Relaxed surfaces of Tb2Ir2Ga (C2/c)

Miller indices refer to the conventional cell with roughly a = 9.8 Å, b = 5.5 Å, c = 7.8 Å, beta = 105.0°. A slab's termination, or an adsorbate's site, needn't be the most stable one. Unless it was free, the lattice is the bulk crystal's, which may come from another functional.

A (11-1) slab (6 Ga, 12 Ir and 12 Tb atoms), relaxed in r2SCAN:
30
Lattice="5.6917 0 0 1.4572 8.4099 0 0 0 27.0821" pbc="T T F"
Ga 3.517 5.518 7.809
Tb 3.438 2.291 7.967
Ir 3.604 7.898 8.456
Tb 6.452 6.815 8.56
Ir 5.155 4.206 9.223
Ir 1.993 4.153 9.359
Tb 0.673 1.484 9.935
Ir 3.668 0.463 10.247
Tb 3.682 6.226 10.773
Ga 3.658 2.98 10.934
Ga 6.612 7.646 11.92
Tb 0.836 4.396 12.038
Ir 5.229 1.773 12.571
Tb 2.499 0.629 12.933
Ir 2.537 6.431 13.474
Ir 5.127 6.379 13.608
Tb 3.709 3.771 14.149
Ir 0.978 2.627 14.511
Tb 5.372 0.004 15.044
Ga 1.052 5.164 15.162
Ga 2.55 1.42 16.148
Tb 3.983 6.583 16.309
Ir 2.54 3.937 16.835
Tb 5.535 2.916 17.147
Ir 4.214 0.247 17.723
Ir 1.053 0.194 17.859
Tb 1.213 5.995 18.523
Ir 4.061 4.912 18.626
Tb 2.769 2.109 19.115
Ga 4.147 7.292 19.273

A (101) slab (8 Ga, 16 Ir and 16 Tb atoms), relaxed in r2SCAN:
40
Lattice="5.4277 0 0 0 14.0287 0 0 0 24.4988" pbc="T T F"
Ir 4.697 5.192 8.024
Ir 3.444 12.206 8.024
Tb 1.945 0.802 8.078
Tb 0.769 7.816 8.078
Ga 4.792 2.717 8.204
Ga 3.349 9.731 8.204
Tb 1.96 4.527 8.545
Tb 0.754 11.542 8.545
Ir 4.648 0.312 8.822
Ir 3.494 7.326 8.822
Ir 0.946 2.379 10.25
Ir 1.768 9.394 10.25
Tb 4.706 5.138 10.701
Tb 3.436 12.153 10.701
Ga 2.005 6.931 10.894
Ga 0.708 13.945 10.894
Tb 3.61 1.709 11.153
Tb 4.532 8.724 11.153
Ir 2.016 4.43 11.45
Ir 0.697 11.444 11.45
Ir 3.411 6.681 13.049
Ir 4.73 13.696 13.049
Tb 0.896 2.388 13.346
Tb 1.818 9.402 13.346
Ga 3.422 4.181 13.605
Ga 4.719 11.195 13.605
Tb 0.722 5.973 13.798
Tb 1.992 12.988 13.798
Ir 3.66 1.718 14.249
Ir 4.482 8.732 14.249
Ir 1.934 3.786 15.677
Ir 0.78 10.8 15.677
Tb 3.468 6.584 15.954
Tb 4.674 13.599 15.954
Ga 2.079 1.38 16.295
Ga 0.635 8.395 16.295
Tb 4.659 3.295 16.421
Tb 3.483 10.31 16.421
Ir 0.73 5.92 16.475
Ir 1.983 12.934 16.475

A (001) slab (8 Ga, 16 Ir and 16 Tb atoms), relaxed in r2SCAN:
40
Lattice="5.4277 0 0 0 10.0061 0 0 0 30.305" pbc="T T F"
Ga 1.828 0.645 7.844
Tb 4.596 8.995 8.53
Tb 1.838 3.895 8.563
Ir 1.883 8.698 9.417
Ir 3.445 1.402 9.575
Ir 4.671 3.617 9.615
Ir 0.899 6.362 9.696
Tb 3.598 6.164 10.594
Tb 0.827 1.218 10.735
Ga 3.386 9.557 11.356
Ga 0.73 4.534 11.453
Tb 0.829 7.88 12.114
Tb 3.538 2.924 12.182
Ir 3.514 7.74 13.179
Ir 0.814 2.738 13.272
Ir 1.934 0.394 13.369
Ir 4.655 5.438 13.366
Tb 4.635 0.233 14.363
Tb 1.916 5.264 14.411
Ga 2.026 8.573 15.133
Ga 4.74 3.626 15.172
Tb 1.921 1.96 15.942
Tb 4.63 6.935 15.894
Ir 4.648 1.799 16.936
Ir 1.941 6.762 16.939
Ir 3.528 9.461 17.033
Ir 0.8 4.459 17.126
Tb 0.824 9.275 18.123
Tb 3.543 4.32 18.191
Ga 0.672 2.642 18.949
Ga 3.444 7.665 18.852
Tb 3.541 0.976 19.57
Tb 0.884 6.035 19.711
Ir 3.613 5.838 20.609
Ir 0.732 0.791 20.73
Ir 1.957 8.583 20.69
Ir 4.597 3.501 20.888
Tb 4.552 8.305 21.742
Tb 1.883 3.205 21.775
Ga 4.542 1.548 22.461

A (010) slab (8 Ga, 16 Ir and 16 Tb atoms), relaxed in r2SCAN:
40
Lattice="7.694 0 0 2.436 9.705 0 0 0 24.8018" pbc="T T F"
Ga 1.924 0 7.577
Tb 2.091 3.46 7.894
Tb 4.192 6.245 7.894
Ir 3.941 1.277 8.006
Ir 2.342 8.428 8.006
Tb 6.878 1.382 8.848
Tb 7.099 8.324 8.848
Ir 4.786 3.574 8.913
Ga 6.989 4.853 8.873
Ir 9.191 6.131 8.913
Ir 0.896 3.471 10.369
Ir 5.387 6.234 10.369
Tb 3.086 1.416 10.522
Ga 3.141 4.853 10.48
Tb 3.197 8.289 10.522
Ir 7.935 1.301 11.572
Tb 5.826 3.451 11.571
Tb 8.151 6.254 11.571
Ir 6.042 8.404 11.572
Ga 5.771 0 11.703
Ga 1.924 0 13.099
Ir 4.088 1.301 13.23
Tb 1.979 3.451 13.231
Tb 4.304 6.254 13.231
Ir 2.195 8.404 13.23
Tb 6.933 1.416 14.28
Ga 6.989 4.853 14.322
Tb 7.044 8.289 14.28
Ir 4.743 3.471 14.433
Ir 9.234 6.234 14.433
Ir 0.939 3.574 15.889
Ga 3.141 4.853 15.929
Ir 5.344 6.131 15.889
Tb 3.031 1.382 15.954
Tb 3.252 8.324 15.954
Ir 7.788 1.277 16.796
Ir 6.189 8.428 16.796
Tb 5.938 3.46 16.908
Tb 8.039 6.245 16.908
Ga 5.771 0 17.225
